Relaxed crystal structures

MgTiH4 (R-3m), relaxed in r2SCAN:
{"group": "R-3m", "cell": {"a": 3.164, "c": 15.939}, "sites": [["Ti", "3a", 0, 0, 0], ["Mg", "3b", 0, 0, 0.5], ["H", "6c", 0, 0, 0.119], ["H", "6c", 0, 0, 0.3691]]}

TiCrH4 (R-3m), no spin, relaxed in r2SCAN:
{"group": "R-3m", "cell": {"a": 3, "c": 14.591}, "sites": [["Ti", "3a", 0, 0, 0], ["Cr", "3b", 0, 0, 0.5], ["H", "6c", 0, 0, 0.1314], ["H", "6c", 0, 0, 0.3816]]}

TiFeH4 (R-3m), relaxed in r2SCAN:
{"group": "R-3m", "cell": {"a": 3.08, "c": 14.606}, "sites": [["Ti", "3a", 0, 0, 0], ["Fe", "3b", 0, 0, 0.5], ["H", "6c", 0, 0, 0.1294], ["H", "6c", 0, 0, 0.3769]]}

TiFeH4 (Cmcm), relaxed in r2SCAN:
{"group": "Cmcm", "cell": {"a": 3.209, "b": 10.93, "c": 4.432}, "sites": [["Ti", "4c", 0, 0.3638, 0.25], ["Fe", "4c", 0, 0.0992, 0.25], ["H", "4a", 0, 0, 0], ["H", "4c", 0, 0.6133, 0.25], ["H", "8f", 0, 0.1963, -0.0189]]}

MgFeH4 (Cmcm), relaxed in r2SCAN:
{"group": "Cmcm", "cell": {"a": 3.113, "b": 12.19, "c": 4.438}, "sites": [["Mg", "4c", 0, 0.3751, 0.25], ["Fe", "4c", 0, 0.0919, 0.25], ["H", "4a", 0, 0, 0], ["H", "4c", 0, 0.6223, 0.25], ["H", "8f", 0, 0.1844, 0.0137]]}

TiMnH4 (R-3m), relaxed in r2SCAN:
{"group": "R-3m", "cell": {"a": 3.127, "c": 15.243}, "sites": [["Ti", "3a", 0, 0, 0], ["Mn", "3b", 0, 0, 0.5], ["H", "6c", 0, 0, 0.1237], ["H", "6c", 0, 0, 0.3728]]}

ScCoH4 (Cmcm), relaxed in r2SCAN:
{"group": "Cmcm", "cell": {"a": 3.405, "b": 11.234, "c": 4.49}, "sites": [["Sc", "4c", 0, 0.3618, 0.25], ["Co", "4c", 0, 0.0968, 0.25], ["H", "4a", 0, 0, 0], ["H", "4c", 0, 0.5929, 0.25], ["H", "8f", 0, 0.1949, -0.0076]]}

TiCoH4 (Cmcm), relaxed in r2SCAN:
{"group": "Cmcm", "cell": {"a": 3.161, "b": 11.306, "c": 4.345}, "sites": [["Ti", "4c", 0, 0.3413, 0.25], ["Co", "4c", 0, 0.0933, 0.25], ["H", "4a", 0, 0, 0], ["H", "4c", 0, 0.5924, 0.25], ["H", "8f", 0, 0.1948, -0.0063]]}

TiCrH4 (I41/amd), relaxed in r2SCAN:
{"group": "I4_1/amd", "origin": 1, "cell": {"a": 4.34, "c": 8.749}, "sites": [["Ti", "4a", 0, 0, 0], ["Cr", "4b", 0, 0, 0.5], ["H", "16f", 0.2526, 0.25, 0.125]]}
